Relaxed surfaces of InNbB2Mo (Cmcm)

Miller indices refer to the conventional cell with roughly a = 3.1 Å, b = 83.2 Å, c = 3.2 Å. A slab's termination, or an adsorbate's site, needn't be the most stable one. Unless it was free, the lattice is the bulk crystal's, which may come from another functional.

A (151) slab (60 B, 30 In, 30 Mo and 30 Nb atoms), relaxed in r2SCAN+rVV10 with the first 62 atoms held:
150
Lattice="4.4582 0 0 0.9272 42.0044 0 0 0 27.2716" pbc="T T F"
Mo 3.657 20.716 11.31
Mo 1.428 22.47 11.545
B 3.657 23.182 11.64
B 2.58 15.583 11.748
Mo 4.809 16.3 11.843
B 4.734 32.824 11.806
Nb 2.505 33.661 11.918
Nb 2.58 18.095 12.084
In 0.426 1.91 12.166
B 4.809 18.877 12.188
In 4.734 35.717 12.193
B 3.732 11.148 12.278
B 1.428 28.455 12.346
Mo 1.503 11.895 12.378
Nb 3.657 29.229 12.449
In 2.655 4.279 12.483
Nb 3.732 13.662 12.614
In 4.734 38.611 12.58
B 1.503 14.436 12.718
Mo 1.428 30.996 12.686
B 3.657 31.742 12.785
In 2.655 7.174 12.87
B 2.58 24.014 12.875
In 2.505 40.981 12.897
Nb 4.809 24.796 12.98
Nb 0.426 9.23 13.145
Mo 2.58 26.59 13.22
B 2.655 10.066 13.257
B 4.809 27.307 13.316
B 3.732 19.708 13.423
Mo 1.503 20.42 13.518
Mo 3.732 22.175 13.753
B 1.503 22.887 13.848
B 0.426 15.288 13.956
B 2.58 32.529 14.014
Mo 2.655 16.005 14.052
Nb 4.809 33.365 14.126
Nb 0.426 17.8 14.292
In 2.73 1.614 14.374
B 2.655 18.581 14.396
In 2.58 35.421 14.401
B 1.578 10.853 14.486
Mo 3.807 11.599 14.586
B 3.732 28.16 14.554
In 0.501 3.984 14.691
Nb 1.503 28.934 14.657
Nb 1.578 13.366 14.822
In 2.58 38.316 14.789
B 3.807 14.14 14.926
Mo 3.732 30.7 14.894
B 1.503 31.447 14.994
In 0.501 6.878 15.078
B 4.884 23.719 15.083
In 4.809 40.685 15.106
Nb 2.655 24.5 15.188
Nb 2.73 8.934 15.353
Mo 4.884 26.295 15.428
B 0.501 9.771 15.465
B 2.655 27.012 15.524
B 1.578 19.413 15.631
Mo 3.807 20.125 15.727
Mo 1.578 21.88 15.961
B 4.633 33.193 7.45
Nb 2.343 34.047 7.526
In 4.644 36.15 7.617
B 1.311 29.052 7.969
Nb 3.523 29.736 8.023
B 3.508 32.178 8.225
In 4.663 39.196 8.197
Mo 1.295 31.499 8.376
In 2.448 41.475 8.352
B 2.468 24.684 8.498
Nb 4.677 25.391 8.58
B 4.7 27.84 8.688
Mo 2.469 27.188 8.883
B 3.617 20.424 9.052
B 1.383 23.466 9.186
Mo 1.397 21.043 9.303
Mo 3.614 22.804 9.41
B 4.764 15.992 9.592
B 2.558 19.092 9.57
B 2.437 33.076 9.592
In 2.485 2.239 9.73
Nb 4.665 33.887 9.711
Mo 2.544 16.614 9.796
Nb 4.778 18.409 9.862
In 2.457 35.953 9.872
In 0.278 4.404 10.129
B 1.453 11.558 10.146
B 3.703 14.669 10.119
B 3.599 28.743 10.114
Mo 3.655 12.195 10.338
Nb 1.359 29.494 10.262
Nb 1.465 13.994 10.389
In 2.452 38.884 10.397
Mo 3.587 31.248 10.471
B 1.367 32.01 10.59
In 0.421 7.403 10.653
B 4.752 24.34 10.655
In 4.681 41.326 10.689
Nb 2.504 25.103 10.796
Nb 2.55 9.571 10.95
B 0.377 10.418 10.967
Mo 4.733 26.877 10.999
B 2.516 27.594 11.102
B 1.435 20.02 11.234
B 3.801 22.575 16.037
B 2.72 15.001 16.17
Mo 0.503 15.718 16.272
B 4.859 32.177 16.304
Nb 2.685 33.024 16.322
Nb 2.731 17.492 16.475
In 0.554 1.269 16.582
B 0.484 18.255 16.617
In 4.815 35.192 16.619
B 3.868 10.585 16.681
Mo 1.648 11.347 16.8
In 2.783 3.711 16.875
Nb 3.771 28.602 16.883
Mo 1.581 30.4 16.934
Nb 3.876 13.101 17.01
B 3.782 31.038 17.125
In 4.958 38.191 17.143
B 1.637 13.852 17.158
B 1.532 27.926 17.153
In 2.778 6.642 17.4
Nb 4.916 24.186 17.409
Mo 2.692 25.981 17.475
In 2.75 40.356 17.542
Nb 0.57 8.709 17.561
B 2.798 9.519 17.679
B 2.678 23.504 17.702
B 4.929 26.603 17.68
Mo 1.621 19.791 17.861
Mo 3.838 21.552 17.969
B 3.853 19.129 18.086
B 1.618 22.171 18.22
Mo 2.767 15.407 18.389
B 0.535 14.756 18.583
Nb 0.558 17.204 18.692
B 2.768 17.911 18.773
In 2.787 1.12 18.919
Mo 3.94 11.096 18.896
B 1.727 10.418 19.047
In 0.573 3.399 19.075
Nb 1.712 12.86 19.249
B 3.924 13.543 19.303
In 0.591 6.445 19.654
Nb 2.892 8.549 19.745
B 0.603 9.403 19.821

A (111) slab (60 B, 30 In, 30 Mo and 30 Nb atoms), relaxed in r2SCAN+rVV10 with the first 55 atoms held:
150
Lattice="4.4582 0 0 1.0771 41.6484 0 0 0 25.5946" pbc="T T F"
B 3.882 10.588 10.976
Mo 1.653 11.341 10.996
Nb 3.882 13.123 11.044
B 1.653 13.904 11.065
B 3.882 19.221 11.207
Mo 1.653 19.939 11.226
Mo 3.882 21.709 11.273
B 1.653 22.427 11.293
B 3.882 27.745 11.435
Nb 1.653 28.525 11.456
Mo 3.882 30.307 11.503
B 1.653 31.06 11.524
In 0.576 1.39 11.844
In 2.805 3.78 11.908
In 2.805 6.699 11.986
Nb 0.576 8.772 12.042
B 2.805 9.616 12.064
B 0.576 14.882 12.205
Mo 2.805 15.605 12.224
Nb 0.576 17.416 12.273
B 2.805 18.204 12.294
B 5.034 23.385 12.433
Nb 2.805 24.173 12.454
Mo 5.034 25.984 12.502
B 2.805 26.707 12.521
B 5.034 31.973 12.662
Nb 2.805 32.816 12.685
In 5.034 34.89 12.74
In 5.034 37.809 12.818
In 2.805 40.199 12.882
B 1.728 10.529 13.203
Mo 3.957 11.281 13.223
Nb 1.728 13.063 13.271
B 3.957 13.844 13.292
B 1.728 19.162 13.434
Mo 3.957 19.88 13.453
Mo 1.728 21.65 13.5
B 3.957 22.368 13.52
B 1.728 27.685 13.662
Nb 3.957 28.466 13.683
Mo 1.728 30.248 13.73
B 3.957 31.001 13.751
In 2.88 1.33 14.071
In 0.651 3.72 14.135
In 0.651 6.639 14.213
Nb 2.88 8.713 14.269
B 0.651 9.557 14.291
B 2.88 14.823 14.432
Mo 0.651 15.546 14.451
Nb 2.88 17.356 14.5
B 0.651 18.144 14.521
B 2.88 23.325 14.66
Nb 0.651 24.114 14.681
Mo 2.88 25.924 14.729
B 5.109 26.647 14.748
In 0.521 1.6 7.262
In 2.724 6.939 7.422
In 2.737 3.854 7.473
Nb 0.417 9.041 7.661
B 2.698 9.896 7.701
B 0.439 15.15 7.787
Nb 4.9 17.553 7.838
B 2.679 18.295 7.869
Mo 2.67 15.791 7.965
B 4.908 23.531 8.009
Nb 2.67 24.274 8.018
B 2.668 26.676 8.096
Mo 4.898 26.027 8.239
In 4.957 34.933 8.185
In 4.782 38.045 8.232
In 2.548 40.288 8.175
B 4.925 31.933 8.291
Nb 2.642 32.796 8.307
B 3.839 13.922 8.537
B 1.58 10.811 8.606
Nb 1.596 13.269 8.803
B 1.599 19.373 8.769
B 3.828 22.406 8.849
Mo 3.823 11.418 8.859
B 1.609 27.862 8.912
Mo 3.823 19.961 9.084
Mo 1.594 21.803 9.133
B 3.806 30.968 9.141
Nb 3.824 28.502 9.211
Mo 1.591 30.349 9.363
In 2.75 1.374 9.606
In 0.514 3.831 9.695
In 0.527 6.797 9.679
Nb 2.731 8.859 9.829
B 0.508 9.692 9.84
B 2.737 14.951 10.013
Mo 0.501 15.693 10.043
Nb 2.726 17.459 10.055
B 0.515 18.25 10.058
B 2.744 23.459 10.197
Nb 4.955 24.249 10.237
Mo 2.731 26.013 10.319
B 4.967 26.757 10.328
B 2.734 32.016 10.44
In 2.751 34.918 10.447
Nb 4.955 32.85 10.471
In 2.664 37.869 10.529
In 4.949 40.245 10.643
B 2.875 31.914 14.904
Nb 5.083 32.712 14.965
In 2.829 34.786 15.045
In 2.876 37.773 15.039
In 5.099 40.222 15.113
B 4.026 10.489 15.387
Mo 1.813 11.273 15.399
Nb 4.03 13.015 15.486
B 1.789 13.79 15.53
B 4.035 19.096 15.626
Mo 1.825 19.838 15.644
Mo 4.054 21.571 15.689
B 1.806 22.313 15.711
B 4.017 27.613 15.901
Nb 1.799 28.383 15.902
Mo 4.037 30.124 15.912
B 1.796 30.903 15.948
In 3.046 3.489 16.486
In 2.885 6.537 16.451
Nb 0.755 8.752 16.493
In 0.841 1.295 16.551
B 2.932 9.586 16.583
Mo 2.922 15.454 16.609
Nb 0.697 17.314 16.731
B 0.684 14.855 16.891
Nb 2.926 24.028 16.912
Mo 0.691 25.887 16.886
B 2.91 17.936 17.07
B 0.681 23.391 17.218
B 2.91 26.467 17.199
B 5.154 31.729 17.204
Nb 2.97 32.563 17.17
In 5.085 34.753 17.277
In 5.125 37.788 17.27
Mo 4.117 11.241 17.477
In 2.884 40.025 17.467
B 1.859 10.58 17.587
Nb 1.857 12.99 17.705
B 4.072 13.709 17.724
Mo 4.085 19.802 17.699
Mo 1.856 21.494 17.744
B 1.865 19.134 17.855
B 4.094 22.152 17.936
Mo 1.884 30.028 17.994
B 1.842 27.561 18.097
Nb 4.085 28.274 18.123
B 4.085 30.677 18.145

A (111) slab (60 B, 30 In, 30 Mo and 30 Nb atoms), relaxed in r2SCAN+rVV10 with the first 56 atoms held:
150
Lattice="4.4582 0 0 1.0771 41.6484 0 0 0 25.7765" pbc="T T F"
B 3.882 27.745 10.846
Nb 1.653 28.525 10.867
Mo 3.882 30.307 10.915
B 1.653 31.06 10.935
In 0.576 1.39 11.256
In 2.805 3.78 11.319
In 2.805 6.699 11.398
Nb 0.576 8.772 11.453
B 2.805 9.616 11.476
B 0.576 14.882 11.617
Mo 2.805 15.605 11.636
Nb 0.576 17.416 11.684
B 2.805 18.204 11.705
B 5.034 23.385 11.844
Nb 2.805 24.173 11.865
Mo 5.034 25.984 11.914
B 2.805 26.707 11.933
B 5.034 31.973 12.074
Nb 2.805 32.816 12.096
In 5.034 34.89 12.152
In 5.034 37.809 12.23
In 2.805 40.199 12.294
B 1.728 10.529 12.614
Mo 3.957 11.281 12.635
Nb 1.728 13.063 12.682
B 3.957 13.844 12.703
B 1.728 19.162 12.845
Mo 3.957 19.88 12.865
Mo 1.728 21.65 12.912
B 3.957 22.368 12.931
B 1.728 27.685 13.073
Nb 3.957 28.466 13.094
Mo 1.728 30.248 13.142
B 3.957 31.001 13.162
In 2.88 1.33 13.483
In 0.651 3.72 13.547
In 0.651 6.639 13.625
Nb 2.88 8.713 13.68
B 0.651 9.557 13.703
B 2.88 14.823 13.844
Mo 0.651 15.546 13.863
Nb 2.88 17.356 13.911
B 0.651 18.144 13.932
B 2.88 23.325 14.071
Nb 0.651 24.114 14.092
Mo 2.88 25.924 14.141
B 5.109 26.647 14.16
B 2.88 31.913 14.301
Nb 5.109 32.757 14.323
In 2.88 34.83 14.379
In 2.88 37.75 14.457
In 5.109 40.139 14.521
B 4.032 10.469 14.841
Mo 1.803 11.222 14.862
Nb 4.032 13.004 14.909
B 1.803 13.784 14.93
B 4.914 23.552 7.415
Nb 2.669 24.291 7.422
B 2.669 26.686 7.507
Mo 4.902 26.037 7.649
In 4.95 34.897 7.575
B 4.927 31.928 7.702
Nb 2.644 32.786 7.708
In 2.746 40.24 7.715
In 4.961 37.978 7.786
B 1.596 10.816 8.238
B 3.826 22.428 8.237
Nb 1.597 13.229 8.251
B 3.84 13.946 8.271
B 1.614 27.874 8.314
Mo 3.796 11.469 8.384
B 1.595 19.404 8.45
Mo 1.596 21.801 8.533
Mo 3.83 20.038 8.622
Nb 3.827 28.503 8.622
B 3.809 30.968 8.558
In 2.629 1.479 8.794
Mo 1.593 30.348 8.778
In 0.428 3.68 8.969
In 0.57 6.72 9.157
Nb 2.701 8.933 9.233
B 0.524 9.769 9.187
B 2.773 15.05 9.163
B 0.546 18.155 9.161
Nb 2.755 17.495 9.444
Mo 0.532 15.631 9.476
B 2.738 23.475 9.599
Nb 4.955 24.249 9.648
Mo 2.731 26.016 9.731
B 4.966 26.755 9.742
B 2.738 32.016 9.85
In 2.757 34.917 9.843
Nb 4.959 32.85 9.883
In 2.745 37.88 10.018
In 4.979 40.33 10.062
B 3.889 10.607 10.431
Mo 1.644 11.392 10.462
Nb 3.884 13.136 10.468
B 1.665 13.912 10.466
B 3.882 19.22 10.642
Mo 1.634 19.937 10.698
Mo 3.861 21.706 10.652
B 1.65 22.427 10.694
B 4.036 19.102 15.082
Mo 1.824 19.823 15.124
Mo 4.051 21.592 15.078
B 1.803 22.31 15.134
B 4.02 27.617 15.311
Nb 1.802 28.394 15.309
Mo 4.041 30.138 15.315
B 1.796 30.922 15.345
In 0.706 1.199 15.714
In 2.94 3.65 15.758
In 2.929 6.612 15.934
Nb 0.726 8.679 15.893
B 2.947 9.513 15.927
B 0.719 14.774 16.035
Mo 2.954 15.513 16.046
Nb 0.731 17.28 16.129
B 2.947 18.054 16.177
Nb 2.931 24.034 16.332
Mo 0.695 25.899 16.3
Nb 2.984 32.597 16.543
B 0.681 23.374 16.616
B 2.912 26.48 16.613
B 5.161 31.76 16.589
In 5.115 34.81 16.62
In 5.257 37.849 16.808
Mo 4.092 11.181 16.998
In 3.056 40.05 16.983
B 1.877 10.561 17.219
Nb 1.858 13.026 17.155
Mo 4.089 19.728 17.243
Mo 1.855 21.491 17.155
B 4.09 22.125 17.326
Mo 1.889 30.06 17.392
B 4.071 13.655 17.463
B 1.859 19.102 17.539
B 1.845 27.583 17.505
Nb 4.088 28.3 17.526
B 4.09 30.713 17.539
In 0.724 3.551 17.99
In 2.939 1.289 18.062
Nb 3.041 8.743 18.069
B 0.758 9.601 18.074
Mo 0.783 15.492 18.127
In 0.735 6.632 18.201
B 3.016 14.843 18.27
Nb 3.016 17.238 18.354
B 0.771 17.977 18.362

A (131) slab (60 B, 30 In, 30 Mo and 30 Nb atoms), relaxed in r2SCAN+rVV10 with the first 72 atoms held:
150
Lattice="4.4582 0 0 -1.227 41.7674 0 0 0 28.5354" pbc="T T F"
In 0.501 3.917 11.796
B 0.426 32.208 11.831
B 1.578 19.374 11.919
Nb 2.655 33.05 11.899
In 0.501 6.828 12.029
Mo 3.807 20.09 11.976
Mo 1.578 21.855 12.118
In 0.426 35.117 12.065
Nb 2.73 8.896 12.195
B -0.651 22.571 12.175
B 0.501 9.737 12.263
In 0.426 38.028 12.298
In 2.655 40.411 12.49
B 1.578 27.874 12.601
B 2.73 14.988 12.684
Mo 0.501 15.709 12.742
Nb -0.651 28.652 12.663
Mo 1.578 30.429 12.806
Nb 2.73 17.515 12.887
B -0.651 31.18 12.866
B 0.501 18.3 12.95
B 3.882 10.588 13.448
B 2.73 23.467 13.365
Nb 0.501 24.253 13.428
Mo 1.653 11.338 13.509
Mo 2.73 26.058 13.573
B 0.501 26.779 13.631
Nb 3.882 13.115 13.651
B 1.653 13.894 13.714
In 0.576 1.356 13.825
In 2.805 3.739 14.016
B 3.882 19.196 14.139
B 2.73 32.03 14.052
Nb 0.501 32.871 14.12
In 2.805 6.65 14.25
Mo 1.653 19.912 14.197
Mo -0.576 21.677 14.339
In 2.73 34.939 14.286
Nb 0.576 8.718 14.416
B 1.653 22.393 14.396
B 2.805 9.559 14.483
In 2.73 37.85 14.519
In 0.501 40.233 14.71
B -0.576 27.696 14.822
B 0.576 14.81 14.905
Nb 1.653 28.474 14.884
Mo 2.805 15.531 14.963
Mo -0.576 30.251 15.027
Nb 0.576 17.336 15.108
B 1.653 31.001 15.087
B 2.805 18.122 15.171
B 0.576 23.289 15.585
Nb 2.805 24.075 15.648
B 1.728 10.41 15.669
Mo 3.957 11.16 15.729
Mo 0.576 25.88 15.793
Nb 1.728 12.937 15.872
B 3.957 13.715 15.934
B 2.805 26.601 15.851
In 2.88 1.178 16.046
In 0.651 3.561 16.237
B 0.576 31.852 16.273
Nb 2.805 32.693 16.34
B 1.728 19.018 16.36
Mo -0.501 19.734 16.418
In 0.651 6.472 16.471
In 0.576 34.761 16.506
Nb 2.88 8.539 16.636
Mo 1.728 21.499 16.559
B -0.501 22.215 16.617
B 0.651 9.381 16.704
In 0.576 37.672 16.74
B 0.324 32.329 7.458
Nb 2.501 33.178 7.486
In 0.345 35.269 7.473
In 0.372 38.248 8.014
In 2.603 40.567 8.031
B 1.461 28.231 8.201
Nb -0.785 28.915 8.216
B -0.797 31.358 8.29
Mo 1.447 30.692 8.477
B 2.617 23.902 8.957
Nb 0.368 24.612 9.003
B 0.392 27.06 8.985
Mo 2.618 26.42 9.211
B 2.587 32.333 9.607
B 3.765 19.675 9.737
B 1.532 22.722 9.706
Nb 0.353 33.146 9.681
In 2.599 35.224 9.727
Mo 1.544 20.312 9.952
Mo 3.763 22.074 9.968
In 2.602 38.134 10.149
B 2.701 18.378 10.334
In 0.369 40.721 10.284
B -0.71 28.039 10.358
B 0.457 15.269 10.512
Nb 1.509 28.797 10.466
Mo -0.719 30.557 10.582
Mo 2.692 15.904 10.682
Nb 0.464 17.7 10.651
B 1.519 31.326 10.662
B 3.854 13.974 11.104
B 0.443 23.674 11.131
Nb 2.654 24.443 11.231
In 2.749 1.744 11.337
B 1.59 10.838 11.324
Mo 0.423 26.224 11.339
Nb 1.617 13.312 11.416
B 2.665 26.946 11.406
Mo 3.805 11.506 11.458
B 2.87 14.643 17.13
Nb -0.54 28.277 17.12
Mo 1.73 30.083 17.077
Mo 0.654 15.365 17.196
B -0.512 30.751 17.211
In 2.786 39.846 17.198
Nb 2.881 17.146 17.304
B 0.634 17.915 17.405
B 1.681 27.615 17.431
B 4.016 10.263 17.874
Nb 0.613 23.889 17.884
Mo 2.843 25.685 17.854
Mo 1.797 11.032 17.953
B 0.62 26.32 18.023
Nb 4.026 12.793 18.07
B 1.787 13.55 18.177
B 2.834 23.212 18.201
In 0.708 0.869 18.251
In 2.933 3.456 18.387
Mo 1.772 19.515 18.567
Mo -0.467 21.277 18.584
In 2.937 6.365 18.808
B -0.455 18.868 18.829
B 1.77 21.914 18.798
Nb 0.724 8.443 18.855
B 2.948 9.256 18.929
Mo 2.917 15.169 19.324
Nb 0.709 16.977 19.533
B 0.685 14.529 19.551
B 2.918 17.687 19.578
Mo 4.088 10.897 20.059
B 1.874 10.231 20.245
Nb 1.862 12.674 20.32
B -0.384 13.358 20.334
In 2.932 1.022 20.504
In 0.705 3.341 20.521
Nb 3.034 8.411 21.049
In 0.732 6.32 21.062
B 0.753 9.26 21.077

A (1 15 1) slab (60 B, 30 In, 30 Mo and 30 Nb atoms), relaxed in r2SCAN+rVV10 with the first 84 atoms held:
150
Lattice="4.4582 0 0 -1.6767 44.8612 0 0 0 29.3292" pbc="T T F"
Nb 1.456 37.184 11.744
B 0.529 22.47 11.84
Mo 0.379 34.454 11.848
B 2.533 40.887 12.03
Mo 2.758 23.169 12.12
B 2.608 35.121 12.116
Nb 1.681 20.397 12.208
Nb 0.304 41.612 12.32
In 1.756 14.932 12.415
B -0.623 26.899 12.417
Mo -0.773 38.865 12.418
B -0.548 21.18 12.523
B 3.058 0.393 12.582
In 0.754 6.642 12.689
Mo 1.606 27.57 12.686
B 1.456 39.536 12.688
Nb 0.529 24.823 12.784
Nb 0.829 1.177 12.897
B 2.683 31.314 12.989
Mo 2.533 43.266 12.984
B 2.758 25.548 13.075
Mo 0.454 31.981 13.256
B 0.304 43.965 13.265
Nb -0.623 29.251 13.361
In 1.756 17.642 13.503
B 1.531 35.622 13.518
In 2.983 8.86 13.58
In 1.831 11.883 13.593
In 3.058 3.102 13.669
B 1.606 29.983 13.655
Nb -0.698 36.354 13.811
B 2.833 21.64 13.907
Mo 2.683 33.624 13.916
B 0.379 40.057 14.097
Mo 0.604 22.339 14.188
B 0.454 34.291 14.183
Nb -0.473 19.567 14.276
Nb 2.608 40.782 14.388
In -0.398 14.102 14.483
B 1.681 26.069 14.485
Mo 1.531 38.035 14.486
B 1.756 20.35 14.59
B -0.773 44.425 14.65
In 3.058 5.812 14.757
Mo -0.548 26.74 14.754
B -0.698 38.706 14.755
Nb 2.833 23.993 14.852
Nb 3.133 0.347 14.964
B 0.604 24.718 15.143
B 0.529 30.485 15.056
Mo 0.379 42.436 15.052
Mo 2.758 31.151 15.324
B 2.608 43.135 15.332
Nb 1.681 28.421 15.428
In 0.829 8.031 15.647
In -0.398 16.812 15.571
B -0.623 34.793 15.585
In 0.904 2.272 15.737
In -0.323 11.054 15.66
B -0.548 29.153 15.722
Nb 1.606 35.524 15.879
B 0.679 20.81 15.975
Mo 0.529 32.794 15.983
B 2.683 39.228 16.165
Nb 1.831 18.737 16.343
Mo 2.908 21.509 16.255
B 2.758 33.461 16.251
Nb 0.454 39.952 16.455
In 1.906 13.272 16.55
B -0.473 25.239 16.552
Mo -0.623 37.205 16.553
B -0.398 19.521 16.658
B 1.531 43.595 16.717
In 0.904 4.982 16.824
Mo 1.756 25.911 16.822
B 1.606 37.876 16.823
Nb 0.679 23.164 16.919
Nb -0.698 44.378 17.032
B 2.833 29.655 17.124
Mo 2.683 41.607 17.119
B 2.908 23.888 17.21
Mo 0.604 30.321 17.391
B 0.454 42.305 17.4
Nb -0.473 27.591 17.496
In -0.536 14.494 7.452
In 1.694 16.551 8.468
In 1.662 19.353 9.328
In 1.739 13.468 9.516
B 2.702 23.412 9.872
Nb -0.648 21.306 10.159
Mo 0.454 23.971 10.219
In -0.504 15.743 10.45
B 1.635 22.096 10.381
B 1.556 27.827 10.427
B 0.496 26.416 10.61
Nb 2.717 25.699 10.709
Mo -0.664 28.378 10.779
B 0.4 32.252 10.976
B -0.658 30.833 11.175
Nb 1.565 30.098 11.282
In -0.534 18.497 11.371
Mo 2.636 32.781 11.373
In -0.444 12.608 11.515
B -0.766 36.5 11.51
In 1.857 16.048 17.722
B 1.675 33.959 17.685
In 3.091 7.38 17.761
B 1.736 28.286 17.796
In 3.209 1.417 17.868
Mo 2.851 31.974 17.989
Nb -0.556 34.677 17.993
B 2.991 20.058 18.221
Mo 0.746 20.753 18.234
B 0.609 32.607 18.286
B 0.518 38.368 18.26
Nb -0.302 18.067 18.392
Mo 1.675 36.357 18.573
Nb 2.745 39.072 18.565
B 1.861 18.884 18.705
In 3.137 4.186 18.757
B 1.795 24.399 18.838
Mo -0.434 25.08 18.806
B -0.633 42.749 18.806
B -0.553 37.002 18.864
Nb 2.972 22.392 19.002
Mo 0.534 40.741 19.126
Nb 1.586 43.482 19.117
B 0.727 23.043 19.237
B 0.654 28.768 19.437
Mo 2.877 29.469 19.378
B 2.743 41.439 19.435
Nb 1.814 26.751 19.547
In 0.896 6.444 19.75
B -0.435 27.42 19.814
Mo 0.639 31.145 19.9
In 1.038 0.527 19.999
Nb 1.709 33.814 20.03
B -0.529 33.093 20.157
B 2.876 31.678 20.285
Mo -0.514 35.541 20.523
Nb 0.553 38.204 20.6
B 2.774 37.493 20.713
In 0.908 3.33 20.771
B 1.72 36.085 20.866
B 1.637 41.807 20.903
Mo 2.828 39.938 21.075
Nb -0.545 42.574 21.167
B 0.576 40.484 21.402
In 3.161 5.383 21.761
In 1.648 44.344 22.02

A (130) slab (48 B, 24 In, 24 Mo and 24 Nb atoms), relaxed in r2SCAN+rVV10 with the first 46 atoms held:
120
Lattice="3.2049 0 0 0 41.8922 0 0 0 28.2282" pbc="T T F"
In 2.404 7.19 11.78
Mo 2.404 22.256 11.902
B 2.404 10.091 12.103
B 0.801 23.951 12.092
Mo 0.801 11.776 12.292
Mo 0.801 26.535 12.38
In 2.404 40.84 12.418
B 0.801 14.324 12.576
B 2.404 28.256 12.572
In 0.801 1.74 12.73
Mo 2.404 16.045 12.768
Mo 2.404 30.804 12.857
B 0.801 32.489 13.045
B 2.404 18.628 13.057
Mo 0.801 20.324 13.246
In 0.801 35.39 13.369
Nb 0.801 9.08 13.55
B 0.801 22.798 13.522
B 2.404 10.856 13.748
Nb 2.404 24.563 13.719
In 0.801 38.292 13.693
Nb 2.404 13.376 14.029
B 2.404 27.082 14
B 0.801 15.154 14.228
Nb 0.801 28.86 14.199
In 2.404 3.944 14.535
Nb 0.801 17.673 14.509
B 0.801 31.38 14.48
B 2.404 19.438 14.706
Nb 2.404 33.156 14.679
In 2.404 6.847 14.859
Mo 2.404 21.912 14.982
B 2.404 9.747 15.183
B 0.801 23.608 15.172
Mo 0.801 11.432 15.371
Mo 0.801 26.191 15.46
In 2.404 40.496 15.498
B 0.801 13.98 15.656
B 2.404 27.912 15.652
In 0.801 1.396 15.81
Mo 2.404 15.701 15.848
Mo 2.404 30.46 15.937
B 2.404 18.285 16.136
B 0.801 32.145 16.125
Mo 0.801 19.98 16.326
In 0.801 35.046 16.449
Nb 0.801 10.025 7.504
B 2.404 11.663 7.735
Nb 2.404 14.199 7.891
B 0.801 15.861 8.146
In 2.404 7.686 8.419
Nb 0.801 18.44 8.365
In 2.404 4.722 8.549
B 2.404 20.105 8.626
Mo 2.404 22.583 8.954
B 0.801 24.142 9.016
B 2.404 10.527 9.091
Mo 0.801 12.231 9.238
Mo 0.801 26.915 9.4
In 2.404 41.252 9.36
In 0.801 2.213 9.548
B 0.801 14.691 9.49
B 2.404 28.463 9.507
Mo 2.404 16.443 9.661
Mo 2.404 31.183 9.905
B 2.404 18.924 9.961
B 0.801 32.644 9.99
Mo 0.801 20.636 10.17
In 0.801 35.686 10.302
Nb 0.801 9.455 10.428
B 0.801 23.097 10.453
In 0.801 38.652 10.49
Nb 2.404 24.902 10.554
B 2.404 11.235 10.709
B 2.404 27.381 10.927
Nb 2.404 13.776 10.954
Nb 0.801 29.177 11.057
B 0.801 15.525 11.153
Nb 0.801 18.023 11.428
B 0.801 31.655 11.447
Nb 2.404 33.465 11.522
In 2.404 4.287 11.565
B 2.404 19.77 11.635
B 0.801 22.466 16.593
Nb 0.801 8.771 16.706
In 0.801 37.949 16.663
B 2.404 10.581 16.781
Nb 2.404 24.213 16.8
B 2.404 26.711 17.075
Nb 2.404 13.059 17.172
B 0.801 14.855 17.301
Nb 0.801 28.461 17.274
B 0.801 31.001 17.519
In 2.404 3.584 17.738
Nb 0.801 17.335 17.674
B 2.404 19.139 17.775
Nb 2.404 32.781 17.801
In 2.404 6.55 17.927
Mo 2.404 21.6 18.058
B 2.404 9.592 18.238
Mo 0.801 11.053 18.323
B 0.801 23.312 18.267
Mo 0.801 25.793 18.567
B 0.801 13.773 18.721
B 2.404 27.545 18.739
In 2.404 40.023 18.68
Mo 2.404 15.321 18.828
In 0.801 0.984 18.868
Mo 2.404 30.005 18.99
B 0.801 31.709 19.138
B 2.404 18.094 19.212
Mo 0.801 19.653 19.274
B 0.801 22.131 19.602
In 0.801 37.514 19.68
In 0.801 34.55 19.809
Nb 2.404 23.796 19.863
B 2.404 26.375 20.082
Nb 0.801 28.037 20.337
B 0.801 30.574 20.493
Nb 2.404 32.211 20.725
